Relaxed structures from a DFT study of H2O adsorbed on bare MgO(100)

They can include metastable forms and reference structures, such as a clean host or a free molecule. Learned potentials proposed many of the starting structures, and made any amorphous part.

A slab (H2Mg48O49), relaxed in r2SCAN+rVV10 with the first 32 atoms held:
99
Lattice="11.8655 0 0 0 11.8655 0 0 0 21" pbc="T T F"
O 1.464 1.476 5
O 4.431 1.476 5
O 7.397 1.476 5
O 10.364 1.476 5
Mg 2.948 2.96 5.04
Mg 5.915 2.96 5.04
Mg 8.881 2.96 5.04
Mg 11.847 2.96 5.04
O 1.464 4.442 5
O 4.431 4.442 5
O 7.397 4.442 5
O 10.364 4.442 5
Mg 2.948 5.926 5.04
Mg 5.915 5.926 5.04
Mg 8.881 5.926 5.04
Mg 11.847 5.926 5.04
O 1.464 7.408 5
O 4.431 7.408 5
O 7.397 7.408 5
O 10.364 7.408 5
Mg 2.948 8.892 5.04
Mg 5.915 8.892 5.04
Mg 8.881 8.892 5.04
Mg 11.847 8.892 5.04
O 1.464 10.375 5
O 4.431 10.375 5
O 7.397 10.375 5
O 10.364 10.375 5
Mg 2.948 11.859 5.04
Mg 5.915 11.859 5.04
Mg 8.881 11.859 5.04
Mg 11.847 11.859 5.04
Mg 1.462 1.47 7.129
Mg 4.432 1.477 7.118
Mg 7.397 1.477 7.119
Mg 10.366 1.47 7.129
O 2.947 2.959 7.121
O 5.914 2.96 7.119
O 8.882 2.959 7.12
O 11.847 2.957 7.123
Mg 1.468 4.446 7.116
Mg 4.432 4.444 7.119
Mg 7.396 4.444 7.119
Mg 10.36 4.446 7.116
O 2.949 5.925 7.119
O 5.914 5.925 7.119
O 8.88 5.925 7.119
O 11.847 5.924 7.118
Mg 1.465 7.41 7.118
Mg 4.431 7.409 7.119
Mg 7.397 7.409 7.119
Mg 10.363 7.41 7.119
O 2.95 8.89 7.116
O 5.914 8.891 7.118
O 8.878 8.89 7.116
O 11.847 8.89 7.118
Mg 1.462 10.375 7.125
Mg 4.432 10.373 7.118
Mg 7.397 10.373 7.118
Mg 10.366 10.375 7.125
O 2.947 11.862 7.122
O 5.914 11.859 7.118
O 8.881 11.861 7.121
O 11.847 11.863 7.141
O 4.435 1.476 9.238
O 7.394 1.476 9.238
Mg 2.959 2.968 9.198
Mg 5.915 2.959 9.2
Mg 8.871 2.967 9.198
Mg 11.847 2.985 9.175
O 1.465 4.447 9.236
O 4.432 4.444 9.239
O 7.397 4.444 9.24
O 10.364 4.447 9.236
Mg 2.948 5.929 9.199
Mg 5.914 5.927 9.2
Mg 8.881 5.929 9.2
Mg 11.847 5.931 9.198
O 1.465 7.406 9.237
O 4.431 7.409 9.238
O 7.397 7.409 9.239
O 10.364 7.406 9.237
Mg 2.948 8.89 9.198
Mg 5.914 8.892 9.2
Mg 8.88 8.89 9.198
Mg 11.847 8.885 9.202
O 1.479 10.362 9.225
O 4.435 10.375 9.236
O 7.394 10.375 9.237
O 10.349 10.362 9.226
Mg 2.96 11.85 9.194
Mg 5.914 11.858 9.199
Mg 8.869 11.851 9.194
O 1.484 1.498 9.275
O 10.345 1.496 9.273
Mg 11.845 11.8 9.28
H 0.758 1.058 11.107
H 11.097 1.054 11.151
O 0.003 0.514 11.405

A slab (H2Mg48O49), relaxed in r2SCAN+rVV10 with the first 32 atoms held:
99
Lattice="11.8655 0 0 0 11.8655 0 0 0 21" pbc="T T F"
O 1.464 1.476 5
O 4.431 1.476 5
O 7.397 1.476 5
O 10.364 1.476 5
Mg 2.948 2.96 5.04
Mg 5.915 2.96 5.04
Mg 8.881 2.96 5.04
Mg 11.847 2.96 5.04
O 1.464 4.442 5
O 4.431 4.442 5
O 7.397 4.442 5
O 10.364 4.442 5
Mg 2.948 5.926 5.04
Mg 5.915 5.926 5.04
Mg 8.881 5.926 5.04
Mg 11.847 5.926 5.04
O 1.464 7.408 5
O 4.431 7.408 5
O 7.397 7.408 5
O 10.364 7.408 5
Mg 2.948 8.892 5.04
Mg 5.915 8.892 5.04
Mg 8.881 8.892 5.04
Mg 11.847 8.892 5.04
O 1.464 10.375 5
O 4.431 10.375 5
O 7.397 10.375 5
O 10.364 10.375 5
Mg 2.948 11.859 5.04
Mg 5.915 11.859 5.04
Mg 8.881 11.859 5.04
Mg 11.847 11.859 5.04
Mg 1.458 1.48 7.129
Mg 4.434 1.473 7.117
Mg 7.4 1.476 7.118
Mg 10.366 1.481 7.127
O 2.946 2.956 7.122
O 5.913 2.959 7.118
O 8.878 2.961 7.118
O 11.851 2.958 7.141
Mg 1.457 4.439 7.129
Mg 4.434 4.446 7.115
Mg 7.399 4.443 7.119
Mg 10.364 4.44 7.125
O 2.949 5.925 7.118
O 5.914 5.926 7.119
O 8.879 5.928 7.117
O 11.847 5.927 7.12
Mg 1.465 7.409 7.118
Mg 4.432 7.409 7.119
Mg 7.398 7.409 7.119
Mg 10.362 7.409 7.119
O 2.949 8.892 7.119
O 5.914 8.892 7.119
O 8.88 8.892 7.119
O 11.847 8.892 7.118
Mg 1.465 10.374 7.119
Mg 4.433 10.374 7.118
Mg 7.398 10.375 7.119
Mg 10.362 10.375 7.117
O 2.947 11.86 7.123
O 5.914 11.857 7.119
O 8.879 11.855 7.115
O 11.853 11.859 7.124
O 4.436 1.477 9.238
O 7.395 1.476 9.237
O 10.353 1.464 9.218
Mg 2.97 2.97 9.176
Mg 5.92 2.959 9.197
Mg 8.875 2.957 9.201
O 4.435 4.443 9.237
O 7.394 4.443 9.238
O 1.479 4.453 9.248
O 10.348 4.46 9.234
Mg 2.95 5.93 9.195
Mg 5.916 5.926 9.199
Mg 8.878 5.927 9.199
Mg 11.844 5.934 9.195
O 1.465 7.41 9.239
O 4.431 7.409 9.24
O 7.397 7.41 9.24
O 10.364 7.413 9.238
Mg 2.947 8.889 9.199
Mg 5.916 8.892 9.2
Mg 8.881 8.893 9.199
Mg 11.846 8.891 9.198
O 1.464 10.371 9.239
O 4.434 10.373 9.24
O 7.397 10.375 9.239
O 10.363 10.371 9.236
Mg 2.962 11.843 9.199
Mg 11.832 11.844 9.194
Mg 5.919 11.859 9.199
Mg 8.88 11.86 9.197
O 1.494 1.45 9.291
Mg 11.794 2.988 9.296
H 1.04 2.016 10.895
O 0.416 2.608 11.398
H 0.947 3.363 11.673

A slab (H2Mg48O49), relaxed in r2SCAN+rVV10 with the first 32 atoms held:
99
Lattice="11.8655 0 0 0 11.8655 0 0 0 21" pbc="T T F"
O 1.464 1.476 5
O 4.431 1.476 5
O 7.397 1.476 5
O 10.364 1.476 5
Mg 2.948 2.96 5.04
Mg 5.915 2.96 5.04
Mg 8.881 2.96 5.04
Mg 11.847 2.96 5.04
O 1.464 4.442 5
O 4.431 4.442 5
O 7.397 4.442 5
O 10.364 4.442 5
Mg 2.948 5.926 5.04
Mg 5.915 5.926 5.04
Mg 8.881 5.926 5.04
Mg 11.847 5.926 5.04
O 1.464 7.408 5
O 4.431 7.408 5
O 7.397 7.408 5
O 10.364 7.408 5
Mg 2.948 8.892 5.04
Mg 5.915 8.892 5.04
Mg 8.881 8.892 5.04
Mg 11.847 8.892 5.04
O 1.464 10.375 5
O 4.431 10.375 5
O 7.397 10.375 5
O 10.364 10.375 5
Mg 2.948 11.859 5.04
Mg 5.915 11.859 5.04
Mg 8.881 11.859 5.04
Mg 11.847 11.859 5.04
Mg 1.461 1.469 7.129
Mg 4.431 1.476 7.117
Mg 7.397 1.477 7.119
Mg 10.368 1.469 7.129
O 2.948 2.961 7.118
O 5.914 2.96 7.12
O 8.882 2.958 7.123
O 11.843 2.958 7.123
Mg 1.468 4.445 7.115
Mg 4.431 4.443 7.119
Mg 7.396 4.444 7.118
Mg 10.361 4.445 7.118
O 2.949 5.925 7.119
O 5.914 5.925 7.12
O 8.88 5.925 7.119
O 11.847 5.924 7.118
Mg 1.465 7.41 7.119
Mg 4.431 7.409 7.119
Mg 7.397 7.41 7.119
Mg 10.364 7.411 7.118
O 2.95 8.89 7.117
O 5.914 8.891 7.119
O 8.878 8.89 7.115
O 11.849 8.889 7.118
Mg 1.462 10.376 7.125
Mg 4.431 10.374 7.118
Mg 7.397 10.373 7.117
Mg 10.369 10.378 7.127
O 2.949 11.859 7.12
O 5.915 11.859 7.118
O 8.881 11.864 7.123
O 11.846 11.863 7.141
O 1.475 1.49 9.247
O 4.432 1.476 9.239
O 7.393 1.476 9.239
Mg 2.952 2.961 9.195
Mg 5.911 2.958 9.199
Mg 8.865 2.973 9.199
Mg 11.858 2.98 9.177
O 1.466 4.446 9.238
O 4.431 4.443 9.24
O 7.395 4.445 9.241
O 10.365 4.447 9.239
Mg 2.948 5.927 9.199
Mg 5.914 5.927 9.2
Mg 8.881 5.931 9.199
Mg 11.847 5.931 9.197
O 1.465 7.405 9.238
O 4.432 7.408 9.24
O 7.397 7.409 9.239
O 10.364 7.406 9.237
Mg 2.95 8.89 9.199
Mg 5.915 8.892 9.199
Mg 8.882 8.892 9.197
Mg 11.845 8.887 9.201
O 1.482 10.359 9.234
O 4.435 10.375 9.238
O 7.393 10.374 9.236
O 10.351 10.364 9.217
Mg 8.866 11.843 9.194
Mg 2.955 11.856 9.194
Mg 5.912 11.858 9.198
O 10.337 1.506 9.292
Mg 0.011 11.806 9.297
H 10.889 1.045 10.892
O 11.472 0.417 11.4
H 0.348 0.945 11.714
